Relaxed crystal structures

FePtSb4 (P2/m), relaxed in r2SCAN:
{"group": "P2/m", "cell": {"a": 5.487, "b": 3.742, "c": 6.527, "beta": 89.5}, "sites": [["Fe", "1a", 0, 0, 0], ["Pt", "1h", 0.5, 0.5, 0.5], ["Sb", "2m", 0.1927, 0, 0.6466], ["Sb", "2n", 0.2889, 0.5, 0.1314]]}

FeNiSb4 (P2/m), relaxed in r2SCAN:
{"group": "P2/m", "cell": {"a": 5.486, "b": 3.548, "c": 6.42, "beta": 89.59}, "sites": [["Fe", "1a", 0, 0, 0], ["Ni", "1h", 0.5, 0.5, 0.5], ["Sb", "2m", 0.2017, 0, 0.6428], ["Sb", "2n", 0.2963, 0.5, 0.1416]]}

LaFeNi4 (Cmmm), relaxed in PBE:
{"group": "Cmmm", "cell": {"a": 5.173, "b": 8.5, "c": 4.014}, "sites": [["La", "2a", 0, 0, 0], ["Fe", "2c", 0.5, 0, 0.5], ["Ni", "4i", 0, 0.3378, 0], ["Ni", "4f", 0.25, 0.25, 0.5]]}

YFeCo4 (Cmmm), relaxed in r2SCAN:
{"group": "Cmmm", "cell": {"a": 4.909, "b": 8.779, "c": 3.917}, "sites": [["Y", "2a", 0, 0, 0], ["Fe", "2c", 0.5, 0, 0.5], ["Co", "4i", 0, 0.3325, 0], ["Co", "4f", 0.25, 0.25, 0.5]]}

MnFeAl4 (F222), relaxed in r2SCAN:
{"group": "F222", "cell": {"a": 7.999, "b": 4.692, "c": 8.752}, "sites": [["Fe", "4a", 0, 0, 0], ["Mn", "4c", 0.25, 0.25, 0.25], ["Al", "8e", 0.328, 0, 0], ["Al", "8j", 0.5793, 0.25, 0.25]]}

MnFeGe4 (Cm), relaxed in r2SCAN:
{"group": "Cm", "cell": {"a": 8.366, "b": 4.57, "c": 5.035, "beta": 104.57}, "sites": [["Mn", "2a", 0, 0, 0], ["Fe", "2a", 0.4342, 0, 0.6958], ["Ge", "2a", 0.0825, 0, 0.532], ["Ge", "2a", 0.3477, 0, 0.1636], ["Ge", "2a", 0.6762, 0, 0.0843], ["Ge", "2a", 0.7524, 0, 0.6081]]}

WFeAl4 (F222), relaxed in r2SCAN:
{"group": "F222", "cell": {"a": 8.132, "b": 4.837, "c": 8.816}, "sites": [["Fe", "4a", 0, 0, 0], ["W", "4c", 0.25, 0.25, 0.25], ["Al", "8e", 0.328, 0, 0], ["Al", "8j", 0.5811, 0.25, 0.25]]}

MoFeAl4 (F222), relaxed in r2SCAN:
{"group": "F222", "cell": {"a": 8.111, "b": 4.837, "c": 8.809}, "sites": [["Fe", "4a", 0, 0, 0], ["Mo", "4c", 0.25, 0.25, 0.25], ["Al", "8e", 0.3277, 0, 0], ["Al", "8j", 0.5806, 0.25, 0.25]]}

ReFeAl4 (F222), relaxed in r2SCAN:
{"group": "F222", "cell": {"a": 7.999, "b": 4.737, "c": 8.757}, "sites": [["Fe", "4a", 0, 0, 0], ["Re", "4c", 0.25, 0.25, 0.25], ["Al", "8e", 0.3278, 0, 0], ["Al", "8j", 0.5794, 0.25, 0.25]]}

ReFeAl4 (Cmmm), relaxed in r2SCAN:
{"group": "Cmmm", "cell": {"a": 8.454, "b": 4.428, "c": 4.397}, "sites": [["Fe", "2a", 0, 0, 0], ["Re", "2c", 0.5, 0, 0.5], ["Al", "4g", 0.3417, 0, 0], ["Al", "4h", 0.1584, 0, 0.5]]}

MoFeGa4 (F222), relaxed in r2SCAN:
{"group": "F222", "cell": {"a": 8.265, "b": 4.891, "c": 8.667}, "sites": [["Fe", "4a", 0, 0, 0], ["Mo", "4c", 0.25, 0.25, 0.25], ["Ga", "8e", 0.3265, 0, 0], ["Ga", "8j", 0.5809, 0.25, 0.25]]}

FeBe4Zn (F-43m), relaxed in r2SCAN:
{"group": "F-43m", "cell": {"a": 6.055}, "sites": [["Fe", "4a", 0, 0, 0], ["Zn", "4c", 0.25, 0.25, 0.25], ["Be", "16e", 0.6259, 0.6259, 0.6259]]}
